Relaxed crystal structures

Y5UN6 (C2/m), relaxed in r2SCAN:
{"group": "C2/m", "cell": {"a": 5.979, "b": 10.355, "c": 5.976, "beta": 109.42}, "sites": [["Y", "2a", 0, 0, 0], ["Y", "4g", 0, 0.3317, 0], ["Y", "4h", 0, 0.1664, 0.5], ["U", "2d", 0, 0.5, 0.5], ["N", "4i", 0.2627, 0, 0.7394], ["N", "8j", 0.2398, 0.3409, 0.742]]}
